Relaxed structures from a DFT study of a Si vacancy near the interface of SiO2 on Si(110)

They can include metastable forms and reference structures, such as a clean host or a free molecule. Learned potentials proposed many of the starting structures, and made any amorphous part.

A periodic cell (H6O73Si151, charge +1, net moment 1 μB), relaxed in r2SCAN:
230
Lattice="10.8886 0 0 0 11.5491 0 -0.1241 0.8352 31.0585" pbc="T T T"
Si 1.533 4.095 0.504
Si 1.511 0.317 0.571
Si 7.931 2.155 0.611
Si 7.974 6.075 0.608
Si 2.919 2.196 0.743
Si 2.87 6.044 0.672
Si 1.436 7.901 0.659
Si 2.732 9.864 0.68
Si 6.631 0.207 0.829
Si 6.676 4.134 0.826
Si 6.712 8.037 0.839
Si 8.089 9.935 0.784
Si 9.505 2.199 2.413
Si 0.037 4.108 2.407
Si 9.523 6.036 2.43
Si 0.02 0.293 2.452
Si 0.002 7.95 2.543
Si 9.55 9.907 2.601
Si 4.07 6.047 2.692
Si 3.994 9.881 2.671
Si 5.343 0.246 2.75
Si 4.051 2.211 2.772
Si 5.403 4.118 2.76
Si 5.395 7.99 2.756
Si 8.181 2.191 4.424
Si 8.189 6.035 4.437
Si 1.293 0.281 4.463
Si 1.283 4.128 4.454
Si 1.295 7.961 4.524
Si 8.178 9.893 4.527
Si 6.81 0.271 4.559
Si 2.636 2.201 4.601
Si 6.827 4.123 4.582
Si 2.656 6.037 4.553
Si 6.823 7.968 4.589
Si 2.638 9.887 4.559
Si 10.849 0.265 6.404
Si 9.49 2.198 6.392
Si 10.846 4.119 6.41
Si 9.487 6.049 6.414
Si 5.416 0.27 6.46
Si 4.044 2.205 6.485
Si 5.425 4.116 6.477
Si 4.043 6.041 6.466
Si 5.418 7.959 6.484
Si 10.849 7.959 6.462
Si 4.044 9.895 6.455
Si 9.496 9.895 6.458
Si 1.325 0.274 8.325
Si 8.13 2.193 8.33
Si 8.126 6.041 8.349
Si 6.762 0.274 8.379
Si 2.684 2.198 8.401
Si 1.31 4.127 8.356
Si 6.766 4.125 8.399
Si 2.687 6.036 8.397
Si 1.319 7.965 8.392
Si 6.756 7.967 8.416
Si 2.688 9.883 8.385
Si 8.123 9.884 8.365
Si 10.844 11.812 10.233
Si 4.043 2.212 10.324
Si 9.482 2.2 10.259
Si 5.408 4.123 10.321
Si 10.841 4.131 10.294
Si 4.032 6.042 10.336
Si 9.46 6.052 10.293
Si -0.039 7.953 10.329
Si 5.401 7.953 10.349
Si 4.043 9.885 10.316
Si 9.481 9.887 10.276
Si 5.392 11.815 10.29
Si 1.364 11.823 12.107
Si 2.671 2.224 12.236
Si 8.094 2.185 12.171
Si 1.303 4.145 12.239
Si 8.105 6.047 12.235
Si 2.678 9.869 12.234
Si 8.098 9.874 12.177
Si 6.729 11.813 12.207
Si 6.741 4.117 12.255
Si 2.719 6.038 12.299
Si 1.324 7.953 12.272
Si 6.721 7.972 12.307
Si 9.486 2.142 14.044
Si 9.502 9.896 14.036
Si 0.001 11.8 13.968
Si 9.486 6.073 14.143
Si 5.272 11.829 14.066
Si 3.953 2.213 14.214
Si 5.44 4.073 14.235
Si 10.806 4.094 14.154
Si -0.016 7.97 14.22
Si 3.95 9.904 14.22
Si 4.071 6.041 14.277
Si 5.406 8.028 14.307
Si 6.656 11.816 15.902
Si 8.245 1.972 16.032
Si 8.231 10.104 15.976
Si 1.097 11.802 16.034
Si 1.21 4.035 16.128
Si 6.949 4.055 16.089
Si 8.129 6.13 16.054
Si 2.612 2.127 16.197
Si 2.635 5.954 16.173
Si 1.31 7.96 16.222
Si 2.579 9.93 16.176
Si 6.805 8.11 16.267
Si 9.741 11.795 17.034
Si 9.501 6.39 17.937
Si 5.487 11.73 17.941
Si 5.631 4.033 18.016
Si 4.105 5.899 18.045
Si 4.176 2.147 18.051
Si 10.798 4.428 18.075
Si 5.261 7.958 18.166
Si -0.046 8.264 18.162
Si 3.925 9.996 18.154
O 9.437 3.601 18.599
Si 10.145 10.464 18.845
O 6.615 11.566 19.13
O 6.782 3.934 19.224
O 8.505 5.978 19.218
H 3.378 2.167 19.314
O 1.046 4.285 19.251
O 3.209 5.819 19.43
Si 8.311 4.385 19.531
O 3.062 10.389 19.517
O 6.037 7.731 19.612
O 8.813 10.184 19.734
O 0.492 11.017 19.756
Si 1.956 5.196 20.236
Si 7.482 10.894 20.313
Si 0.488 7.849 20.45
Si 1.804 10.464 20.547
O 1.029 6.373 20.825
O 8.672 4.103 21.067
H 10.057 8.039 21.077
Si 6.104 8.234 21.139
O 1.517 8.955 21.059
O 6.66 9.756 21.108
O 7.921 12.08 21.305
O 2.464 4.315 21.466
O 4.631 8.272 21.824
O 2.002 11.424 21.81
O 6.994 7.237 22.069
O 4.953 3.979 22.332
O 3.196 2.015 22.487
Si 3.384 3.615 22.561
Si 8.863 4.622 22.58
O 9.245 6.202 22.696
Si 7.67 0.886 22.857
Si 2.11 0.945 23.017
O 6.536 2.009 22.972
Si 8.133 7.257 23.24
O 10.042 3.773 23.263
O 7.431 4.423 23.327
O 0.733 1.7 23.408
Si 6.111 3.5 23.371
Si 4.469 8.354 23.434
O 9.045 1.347 23.531
O 8.457 8.843 23.47
O 7.101 11.146 23.602
O 3.24 9.296 23.841
Si 10.247 2.323 23.956
O 4.141 6.87 24.023
O 2.974 4.05 24.075
O 5.859 8.921 24.055
Si 7.276 9.691 24.228
O 2.632 11.76 24.359
H 0.384 9.12 24.591
O 0.772 9.996 24.649
O 7.85 6.776 24.783
Si 2.36 10.234 24.825
O 5.444 3.518 24.857
Si 3.941 3.861 25.372
Si 3.598 6.735 25.55
O 10.164 2.525 25.569
O 1.998 7.03 25.612
O 7.608 9.898 25.797
O 10.285 7.139 25.892
Si 8.812 6.444 26.046
O 9.078 4.853 26.123
O 3.931 5.276 26.159
H 6.685 12.249 26.241
O 3.377 2.677 26.306
O 4.379 7.87 26.381
O 2.826 10.012 26.365
Si 9.486 3.415 26.738
Si 0.801 7.024 26.696
Si 6.771 10.894 26.785
O 5.301 10.296 26.991
Si 4.069 9.287 27.097
O 8.148 2.771 27.401
O 8.121 7.019 27.389
O 1.415 1.281 27.529
O 0.915 5.707 27.598
Si 2.695 2.253 27.698
O 0.981 8.256 27.71
O 10.494 3.558 28.002
O 7.479 10.92 28.241
O 9.891 12.03 28.311
O 2.205 3.595 28.473
O 9.667 9.432 28.504
O 3.753 1.444 28.624
Si 0.829 4.438 28.57
O 7.38 4.935 28.696
O 3.852 8.887 28.653
Si 0.571 12.11 28.703
O 5.941 2.814 28.843
Si 7.462 3.336 28.755
Si 7.417 6.534 28.753
O 5.91 7.126 28.855
Si 0.339 9.169 28.853
O 1.115 10.594 28.904
Si 8.94 10.834 28.869
Si 4.769 7.978 29.631
Si 4.818 2.03 29.683
O 0.707 1.329 30.13
O 8.31 2.903 30.084
O 0.598 4.876 30.114
O 8.301 6.972 30.059
O 0.449 8.511 30.326
O 3.782 6.977 30.443
O 5.535 0.868 30.548
O 8.872 10.935 30.481
O 5.528 8.986 30.64
H 3.554 10.695 30.601
O 4.026 3.019 30.695
H 5.591 5.018 30.755

A periodic cell (H6O73Si151), relaxed in r2SCAN:
230
Lattice="10.8886 0 0 0 11.5491 0 -0.1241 0.8352 31.0585" pbc="T T T"
Si 1.549 4.093 0.533
Si 1.523 0.319 0.594
Si 7.94 2.169 0.636
Si 7.972 6.088 0.618
Si 2.876 6.05 0.69
Si 1.448 7.904 0.666
Si 2.743 9.87 0.702
Si 2.929 2.199 0.776
Si 6.683 4.142 0.845
Si 6.705 8.046 0.835
Si 8.091 9.939 0.801
Si 6.649 0.217 0.858
Si 9.519 2.209 2.434
Si 0.044 4.125 2.429
Si 9.53 6.049 2.439
Si 0.029 0.305 2.475
Si 0.009 7.966 2.549
Si 9.556 9.915 2.622
Si 4.082 6.056 2.706
Si 4.009 9.892 2.693
Si 5.362 0.258 2.781
Si 4.07 2.216 2.799
Si 5.412 4.133 2.78
Si 5.405 8.005 2.764
Si 8.197 2.21 4.45
Si 1.306 0.293 4.493
Si 1.3 4.142 4.478
Si 8.202 6.055 4.454
Si 1.309 7.977 4.534
Si 6.831 0.284 4.592
Si 2.648 2.219 4.624
Si 6.846 4.136 4.596
Si 2.667 6.059 4.568
Si 6.84 7.983 4.599
Si 2.65 9.908 4.579
Si 8.194 9.912 4.563
Si -0.023 0.29 6.441
Si 9.511 2.214 6.416
Si -0.026 4.144 6.435
Si 9.507 6.068 6.43
Si 5.435 0.293 6.494
Si 4.064 2.221 6.505
Si 5.441 4.141 6.489
Si 4.066 6.061 6.476
Si -0.024 7.986 6.476
Si 5.437 7.986 6.499
Si 4.066 9.914 6.475
Si 9.514 9.914 6.503
Si 8.147 2.221 8.349
Si 1.349 0.292 8.364
Si 6.785 0.294 8.42
Si 2.704 2.223 8.422
Si 1.34 4.149 8.377
Si 6.788 4.146 8.407
Si 2.709 6.071 8.406
Si 8.144 6.073 8.365
Si 1.347 7.993 8.399
Si 6.78 7.992 8.436
Si 2.713 9.916 8.407
Si 8.145 9.915 8.425
Si -0.02 0.291 10.282
Si 5.418 0.294 10.339
Si 4.064 2.228 10.345
Si 9.513 2.22 10.269
Si -0.023 4.158 10.313
Si 5.42 4.156 10.321
Si 4.061 6.077 10.34
Si 9.501 6.086 10.297
Si -0.006 7.996 10.338
Si 4.065 9.916 10.343
Si 5.428 8 10.372
Si 9.506 9.914 10.352
Si 8.119 2.222 12.167
Si 6.792 4.16 12.22
Si 8.136 6.099 12.226
Si 1.357 11.84 12.19
Si 2.694 2.23 12.258
Si 1.338 4.162 12.256
Si 2.729 6.073 12.285
Si 1.353 7.995 12.281
Si 6.76 8.028 12.329
Si 2.708 9.922 12.271
Si 8.159 9.928 12.302
Si 6.771 11.838 12.26
Si 9.496 2.19 14.045
Si 9.514 6.104 14.132
Si -0.003 11.861 14.08
Si 4.063 2.233 14.178
Si 5.472 4.114 14.163
Si 10.828 4.128 14.162
Si 4.11 6.068 14.221
Si -0.004 8.018 14.216
Si 9.509 9.938 14.246
Si 5.408 11.851 14.191
Si 5.392 8.066 14.294
Si 3.976 9.978 14.27
Si 8.01 6.103 15.937
Si 6.922 4.022 16.025
Si 1.168 0.513 16.104
Si 8.338 2.05 16.065
Si 2.752 2.275 16.128
Si 1.274 4.132 16.115
Si 2.685 6.032 16.114
Si 6.809 11.799 16.074
Si 1.349 8.003 16.167
Si 2.541 10.047 16.208
Si 6.742 8.111 16.276
Si 8.294 10.001 16.29
Si 10.177 1.267 17.514
Si 9.243 6.399 17.838
Si 4.206 2.21 18.048
Si 5.642 4.084 17.968
Si 4.054 5.887 18.023
Si 10.787 8.107 18.009
Si 5.477 11.778 18.018
Si 0.061 3.493 18.078
Si 5.181 7.954 18.177
Si 3.9 10.03 18.16
O 9.543 4.48 18.358
Si 9.881 10.479 18.365
O 6.856 4.046 19.152
O 8.299 6.311 19.209
H 3.36 2.265 19.278
O 3.05 5.62 19.312
O 0.376 10.743 19.32
O 6.459 11.691 19.345
O 1.011 3.865 19.355
Si 8.274 4.71 19.499
O 8.696 10.244 19.475
O 2.998 10.386 19.51
O 5.973 7.727 19.614
Si 1.826 5.02 20.172
Si 0.348 7.727 20.273
Si 1.591 10.36 20.33
Si 7.484 10.892 20.299
O 0.82 6.204 20.6
O 8.806 4.247 20.925
H 9.932 7.92 20.929
O 1.384 8.838 20.874
Si 6.111 8.217 21.13
O 6.739 9.704 21.109
O 8.07 11.954 21.367
O 2.36 4.372 21.531
O 1.61 11.362 21.605
O 4.642 8.266 21.821
O 6.982 7.192 22.062
O 4.837 3.822 22.232
O 2.967 1.917 22.27
Si 3.265 3.489 22.497
Si 8.832 4.615 22.509
O 9.23 6.175 22.726
Si 1.902 0.833 22.831
O 6.505 1.94 22.83
Si 7.633 0.803 22.866
O 7.335 4.39 23.102
Si 6.048 3.42 23.236
O 9.92 3.683 23.217
Si 8.103 7.226 23.25
O 0.583 1.61 23.356
Si 4.446 8.293 23.423
O 8.412 8.812 23.482
O 6.975 11.091 23.589
O 8.908 1.291 23.701
O 3.183 9.198 23.8
Si 10.151 2.268 23.977
O 4.115 6.801 23.992
O 2.935 3.839 24.05
O 5.819 8.85 24.096
O 2.527 11.653 24.137
Si 7.222 9.652 24.235
H 0.329 9.031 24.696
O 0.724 9.904 24.656
O 5.445 3.459 24.75
O 7.82 6.725 24.786
Si 2.315 10.17 24.753
Si 3.948 3.758 25.319
Si 3.565 6.664 25.516
O 10.174 2.537 25.579
O 1.963 6.949 25.591
O 7.609 9.889 25.785
O 10.262 7.132 25.891
O 9.073 4.84 26.137
O 3.91 5.19 26.078
Si 8.793 6.428 26.054
O 3.451 2.594 26.314
O 2.856 10.023 26.282
H 6.647 12.219 26.261
O 4.317 7.809 26.362
Si 0.782 7.01 26.695
Si 9.489 3.406 26.761
Si 6.768 10.862 26.794
O 5.316 10.217 26.982
Si 4.049 9.248 27.061
O 8.152 2.762 27.422
O 8.104 7.015 27.39
O 1.425 1.283 27.535
O 0.874 5.723 27.636
Si 2.718 2.238 27.704
O 0.992 8.274 27.665
O 10.505 3.545 28.015
O 7.494 10.897 28.237
O 9.902 12.025 28.327
O 2.227 3.613 28.418
O 9.689 9.427 28.506
Si 0.84 4.43 28.582
O 3.831 8.868 28.623
O 3.75 1.436 28.662
O 7.369 4.931 28.686
Si 0.585 12.11 28.715
Si 7.458 3.333 28.774
Si 7.403 6.532 28.761
O 5.895 7.125 28.846
Si 0.366 9.168 28.841
O 5.939 2.806 28.854
O 1.138 10.594 28.886
Si 8.953 10.823 28.882
Si 4.757 7.984 29.625
Si 4.819 2.035 29.715
O 0.728 1.326 30.139
O 8.311 2.914 30.099
O 0.628 4.844 30.13
O 8.29 6.968 30.059
O 0.493 8.503 30.306
O 3.776 6.987 30.444
O 8.876 10.921 30.489
O 5.54 0.88 30.581
O 5.527 8.995 30.621
H 3.558 10.699 30.617
O 4.022 3.035 30.707
H 5.603 5.028 30.769

A periodic cell (H6O73Si151, charge -1, net moment 1 μB), relaxed in r2SCAN:
230
Lattice="10.8886 0 0 0 11.5491 0 -0.1241 0.8352 31.0585" pbc="T T T"
Si 1.53 4.1 0.519
Si 1.511 0.32 0.593
Si 7.928 2.159 0.63
Si 7.973 6.08 0.619
Si 2.865 6.049 0.689
Si 1.437 7.904 0.665
Si 2.73 9.87 0.697
Si 6.629 0.21 0.841
Si 2.912 2.204 0.761
Si 6.676 4.136 0.839
Si 6.71 8.038 0.849
Si 8.083 9.938 0.799
Si 9.503 2.2 2.428
Si 0.032 4.114 2.42
Si 9.522 6.038 2.438
Si 0.015 0.298 2.467
Si -0.003 7.956 2.546
Si 9.546 9.908 2.612
Si 4.069 6.047 2.704
Si 3.996 9.882 2.685
Si 5.341 0.252 2.762
Si 4.052 2.213 2.784
Si 5.401 4.125 2.772
Si 5.392 7.995 2.763
Si 8.178 2.196 4.442
Si 8.185 6.04 4.449
Si 1.293 0.281 4.479
Si 1.283 4.127 4.468
Si 1.293 7.962 4.53
Si 8.175 9.898 4.542
Si 6.81 0.271 4.572
Si 2.633 2.207 4.612
Si 6.828 4.122 4.592
Si 2.651 6.043 4.562
Si 6.823 7.968 4.596
Si 2.634 9.894 4.569
Si 10.847 0.272 6.418
Si 9.491 2.195 6.407
Si 10.841 4.124 6.421
Si 9.488 6.048 6.424
Si 5.411 0.273 6.471
Si 4.045 2.203 6.496
Si 5.421 4.121 6.485
Si 4.043 6.038 6.473
Si 5.414 7.963 6.491
Si 10.845 7.965 6.468
Si 4.045 9.892 6.463
Si 9.497 9.895 6.472
Si 1.327 0.267 8.336
Si 8.121 2.194 8.338
Si 6.759 0.267 8.392
Si 2.68 2.199 8.41
Si 1.31 4.121 8.365
Si 6.765 4.121 8.405
Si 2.684 6.038 8.401
Si 8.121 6.046 8.355
Si 1.323 7.961 8.396
Si 6.756 7.962 8.422
Si 2.687 9.887 8.393
Si 8.119 9.887 8.377
Si 10.838 11.81 10.241
Si 4.043 2.205 10.332
Si 9.479 2.189 10.261
Si 5.403 4.123 10.324
Si 10.827 4.124 10.293
Si 4.035 6.037 10.334
Si 9.464 6.048 10.293
Si -0.042 7.954 10.329
Si 4.045 9.877 10.322
Si 9.479 9.88 10.291
Si 5.386 11.813 10.302
Si 5.397 7.954 10.351
Si 1.355 11.814 12.118
Si 2.665 2.22 12.238
Si 8.094 2.18 12.176
Si 1.288 4.131 12.235
Si 8.106 6.049 12.233
Si 2.671 9.869 12.234
Si 8.103 9.87 12.195
Si 6.733 11.802 12.217
Si 6.749 4.114 12.25
Si 2.701 6.024 12.282
Si 1.324 7.945 12.268
Si 6.719 7.965 12.306
Si -0.01 11.789 13.983
Si 9.485 2.128 14.053
Si 10.792 4.088 14.146
Si 9.479 6.065 14.148
Si 9.487 9.888 14.072
Si 5.288 11.819 14.089
Si 3.975 2.207 14.201
Si 5.438 4.076 14.218
Si 4.057 6.023 14.245
Si -0.03 7.967 14.212
Si 3.953 9.896 14.214
Si 5.37 8 14.288
Si 6.68 11.776 15.924
Si 8.258 1.955 16.038
Si 8.094 6.125 16.044
Si 8.235 10.043 16.034
Si 1.122 11.825 16.032
Si 1.21 4.024 16.113
Si 6.945 4.036 16.072
Si 2.636 2.133 16.171
Si 2.631 5.95 16.153
Si 1.313 7.96 16.2
Si 6.745 8.081 16.235
Si 2.58 9.935 16.166
Si 9.76 11.807 16.968
Si 9.49 6.392 17.91
Si 5.466 11.718 17.937
Si 4.176 2.147 18.035
Si 5.624 4.032 17.994
Si 10.785 4.423 18.047
Si 4.094 5.888 18.031
Si 5.237 7.939 18.146
Si -0.055 8.272 18.132
Si 3.909 9.981 18.156
O 9.425 3.603 18.596
Si 10.135 10.483 18.783
O 6.77 3.951 19.22
O 8.513 5.987 19.217
O 6.57 11.578 19.165
H 3.366 2.179 19.293
O 1.012 4.28 19.253
O 3.198 5.789 19.425
Si 8.301 4.395 19.511
O 3.029 10.347 19.53
O 6.043 7.732 19.594
O 8.806 10.195 19.691
O 0.461 11.028 19.748
Si 1.933 5.191 20.219
Si 7.483 10.89 20.291
Si 0.455 7.841 20.41
Si 1.758 10.455 20.534
O 1.026 6.381 20.818
H 10.014 7.992 21.032
O 8.655 4.106 21.057
Si 6.117 8.23 21.114
O 1.431 8.966 21.093
O 6.688 9.744 21.114
O 7.943 12.057 21.307
O 2.431 4.314 21.467
O 4.647 8.271 21.816
O 1.958 11.409 21.816
O 6.996 7.231 22.065
O 4.933 3.964 22.318
O 3.169 2.008 22.48
Si 3.36 3.61 22.545
Si 8.846 4.615 22.565
O 9.241 6.19 22.707
Si 7.664 0.872 22.845
O 6.532 1.999 22.948
Si 2.088 0.936 23.008
Si 8.13 7.252 23.235
Si 6.097 3.487 23.349
O 10.017 3.758 23.257
O 7.412 4.417 23.316
O 0.713 1.686 23.423
Si 4.484 8.348 23.422
O 8.463 8.839 23.465
O 9.027 1.33 23.554
O 7.085 11.14 23.602
O 3.262 9.305 23.826
Si 10.226 2.317 23.963
O 4.141 6.869 24.015
H 0.469 9.343 24.006
O 2.964 4.042 24.066
O 5.868 8.907 24.064
Si 7.281 9.685 24.223
O 2.619 11.749 24.349
O 5.433 3.494 24.838
O 7.834 6.779 24.78
O 0.808 9.836 24.756
Si 2.38 10.22 24.825
Si 3.936 3.85 25.358
Si 3.591 6.726 25.539
O 10.151 2.529 25.575
O 1.993 7.004 25.596
O 7.624 9.898 25.79
O 10.265 7.119 25.893
Si 8.793 6.441 26.046
O 9.04 4.846 26.118
O 3.942 5.268 26.141
H 6.678 12.236 26.239
O 3.37 2.673 26.299
O 4.361 7.864 26.377
O 2.852 10.038 26.365
Si 9.473 3.42 26.745
Si 0.791 7.044 26.675
Si 6.785 10.883 26.785
O 5.323 10.266 26.995
Si 4.073 9.28 27.102
O 8.147 2.764 27.418
O 8.1 7.019 27.387
O 1.409 1.297 27.535
O 0.908 5.739 27.604
Si 2.69 2.267 27.7
O 0.987 8.281 27.681
O 10.492 3.584 27.996
O 7.492 10.921 28.237
O 9.895 12.037 28.325
O 2.204 3.62 28.452
O 9.678 9.439 28.504
O 3.75 1.46 28.623
Si 0.828 4.465 28.569
O 7.382 4.934 28.691
O 3.851 8.883 28.655
Si 0.576 12.12 28.716
O 5.934 2.823 28.848
Si 7.458 3.336 28.771
Si 7.409 6.534 28.761
Si 0.353 9.177 28.843
O 5.898 7.119 28.856
O 1.126 10.604 28.891
Si 8.949 10.835 28.882
Si 4.765 7.976 29.644
Si 4.81 2.042 29.695
O 0.716 1.335 30.139
O 8.306 2.904 30.095
O 0.602 4.885 30.116
O 8.294 6.973 30.06
O 0.473 8.514 30.31
O 3.775 6.98 30.449
O 8.87 10.929 30.488
O 5.531 0.879 30.552
O 5.534 8.988 30.635
H 3.544 10.699 30.61
O 4.009 3.03 30.694
H 5.599 5.023 30.76

A periodic cell (H6O73Si151, charge -1, net moment 1 μB), relaxed in r2SCAN:
230
Lattice="10.8886 0 0 0 11.5491 0 -0.1241 0.8352 31.0585" pbc="T T T"
Si 1.537 4.088 0.532
Si 1.522 0.32 0.602
Si 7.935 2.165 0.642
Si 7.972 6.086 0.613
Si 2.869 6.045 0.685
Si 1.445 7.902 0.657
Si 2.737 9.869 0.708
Si 2.924 2.2 0.782
Si 6.678 4.141 0.841
Si 6.705 8.043 0.842
Si 8.086 9.94 0.793
Si 6.638 0.215 0.855
Si 9.505 2.205 2.443
Si 0.032 4.12 2.432
Si 9.518 6.044 2.439
Si 0.017 0.302 2.48
Si -0.003 7.961 2.539
Si 9.543 9.912 2.618
Si 4.067 6.05 2.707
Si 3.996 9.887 2.701
Si 5.349 0.254 2.779
Si 4.058 2.214 2.805
Si 5.402 4.131 2.777
Si 5.392 8 2.765
Si 1.284 0.288 4.506
Si 8.179 2.204 4.458
Si 1.278 4.136 4.485
Si 8.183 6.049 4.455
Si 1.286 7.971 4.532
Si 6.811 0.278 4.595
Si 2.628 2.213 4.627
Si 6.826 4.13 4.599
Si 2.647 6.053 4.568
Si 6.819 7.977 4.604
Si 2.629 9.902 4.584
Si 8.176 9.906 4.56
Si 9.483 2.206 6.43
Si 10.837 4.136 6.445
Si 9.48 6.06 6.434
Si 5.406 0.286 6.494
Si 10.84 0.283 6.46
Si 4.034 2.212 6.512
Si 5.413 4.133 6.49
Si 4.036 6.053 6.481
Si 5.408 7.979 6.5
Si 10.84 7.978 6.476
Si 4.036 9.908 6.483
Si 9.487 9.906 6.505
Si 1.312 0.283 8.397
Si 6.745 0.288 8.423
Si 2.674 2.211 8.433
Si 8.113 2.21 8.363
Si 1.307 4.135 8.393
Si 6.75 4.134 8.412
Si 2.678 6.058 8.414
Si 8.106 6.062 8.365
Si 1.317 7.984 8.403
Si 6.74 7.983 8.439
Si 2.681 9.909 8.418
Si 8.103 9.909 8.418
Si 5.385 0.287 10.35
Si 10.823 0.285 10.323
Si 9.461 2.21 10.296
Si 5.388 4.138 10.331
Si 10.822 4.138 10.324
Si 9.466 6.068 10.29
Si 10.83 7.992 10.328
Si 9.456 9.908 10.345
Si 4.02 2.215 10.364
Si 4.021 6.059 10.353
Si 5.383 7.987 10.375
Si 4.023 9.913 10.36
Si 8.115 2.206 12.233
Si 6.753 4.139 12.236
Si 8.111 6.07 12.218
Si 2.63 2.223 12.272
Si 1.266 4.144 12.284
Si 2.636 6.064 12.268
Si 1.294 7.999 12.265
Si 6.728 7.981 12.319
Si 2.652 9.924 12.285
Si 8.105 9.91 12.29
Si 1.281 11.838 12.265
Si 6.739 11.843 12.271
Si 5.359 4.155 14.13
Si 9.482 6.078 14.129
Si 3.995 2.247 14.184
Si 9.406 2.194 14.192
Si 10.781 4.099 14.217
Si 3.949 6.039 14.222
Si -0.032 7.991 14.218
Si 5.319 7.984 14.247
Si 4.014 9.937 14.221
Si 9.485 9.917 14.214
Si -0.054 11.864 14.21
Si 5.354 11.871 14.184
Si 6.813 4.056 15.943
Si 8.005 6.087 15.944
Si 6.774 11.96 16.04
Si 8.024 9.979 16.068
Si 1.376 11.871 16.115
Si 8.275 2.234 16.232
Si 2.709 2.267 16.164
Si 2.576 5.927 16.179
Si 1.359 7.985 16.155
Si 6.66 8.023 16.195
Si 2.7 9.917 16.188
Si 1.085 4.039 16.268
Si 9.456 6.333 17.717
Si 10.75 8.225 17.95
Si 9.416 10.207 17.93
Si 5.688 4.063 17.974
Si 4.061 5.844 18.037
Si 5.462 11.794 17.987
Si 4.191 2.222 18.054
Si 0.126 11.948 18.104
Si 5.24 7.88 18.155
Si 4.033 9.947 18.18
Si 10.64 3.565 18.327
O 10.719 1.936 18.56
O 6.965 3.968 19.062
O 8.698 5.971 19.149
H 3.339 2.276 19.283
O 3.071 5.666 19.347
O 8.563 10.138 19.346
O 6.427 11.723 19.334
O 0.834 4.169 19.438
Si 8.535 4.346 19.369
O 0.969 11.349 19.372
O 6.077 7.644 19.581
O 3.27 10.197 19.646
Si 1.795 5.201 20.213
Si 0.289 7.929 20.246
Si 7.436 10.857 20.238
Si 1.875 10.528 20.407
O 0.949 6.503 20.652
H 9.859 8.02 20.896
O 1.198 9.133 20.864
O 8.785 4.071 20.957
Si 6.127 8.174 21.093
O 6.689 9.692 21.082
O 8.106 11.887 21.293
O 2.348 4.503 21.561
O 4.655 8.215 21.789
O 1.96 11.381 21.777
O 7 7.188 22.057
O 4.882 3.938 22.239
O 3.044 2.069 22.368
Si 3.298 3.659 22.515
Si 8.869 4.576 22.479
O 6.53 1.947 22.726
O 9.25 6.153 22.662
Si 7.674 0.816 22.772
Si 2.06 0.934 22.949
Si 6.087 3.421 23.203
O 10.006 3.725 23.242
O 7.399 4.36 23.161
Si 8.148 7.213 23.211
O 0.657 1.605 23.41
Si 4.488 8.319 23.392
O 8.462 8.809 23.437
O 8.964 1.328 23.57
O 7.05 11.116 23.555
O 3.273 9.296 23.773
H 0.451 9.512 23.948
Si 10.196 2.286 23.954
O 4.135 6.848 23.993
O 5.869 8.873 24.046
O 2.982 4.009 24.075
Si 7.277 9.664 24.183
O 2.661 11.762 24.274
O 5.466 3.392 24.718
O 7.867 6.734 24.756
O 0.849 9.843 24.756
Si 2.421 10.236 24.777
Si 4.008 3.799 25.317
Si 3.628 6.677 25.527
O 10.144 2.502 25.568
O 2.025 6.909 25.622
O 7.644 9.896 25.743
O 10.288 7.096 25.89
Si 8.815 6.42 26.037
O 9.056 4.825 26.127
O 4.062 5.223 26.093
H 6.671 12.219 26.212
O 3.449 2.647 26.298
O 2.909 10.047 26.312
O 4.374 7.834 26.36
Si 9.486 3.396 26.746
Si 0.81 7.027 26.679
Si 6.81 10.868 26.756
O 5.369 10.22 26.998
Si 4.098 9.258 27.074
O 8.161 2.752 27.435
O 8.109 7.008 27.371
O 1.443 1.305 27.527
O 1.02 8.3 27.64
Si 2.729 2.273 27.688
O 0.88 5.764 27.669
O 10.521 3.555 27.985
O 7.534 10.925 28.199
O 9.929 12.043 28.331
O 2.234 3.638 28.415
O 9.714 9.444 28.496
O 3.766 1.466 28.638
Si 0.84 4.449 28.576
O 3.855 8.868 28.629
O 7.402 4.933 28.698
Si 0.613 12.126 28.711
Si 7.475 3.335 28.784
Si 7.42 6.534 28.751
O 5.907 7.114 28.85
Si 0.393 9.182 28.819
O 5.949 2.829 28.87
O 1.164 10.61 28.878
Si 8.977 10.838 28.872
Si 4.768 7.972 29.629
Si 4.821 2.048 29.711
O 0.75 1.337 30.138
O 8.322 2.907 30.111
O 0.612 4.827 30.133
O 8.298 6.982 30.055
O 0.513 8.511 30.284
O 3.779 6.981 30.444
O 8.868 10.925 30.479
O 5.534 0.884 30.571
O 5.533 8.988 30.624
H 3.556 10.702 30.625
O 4.014 3.034 30.709
H 5.6 5.021 30.763
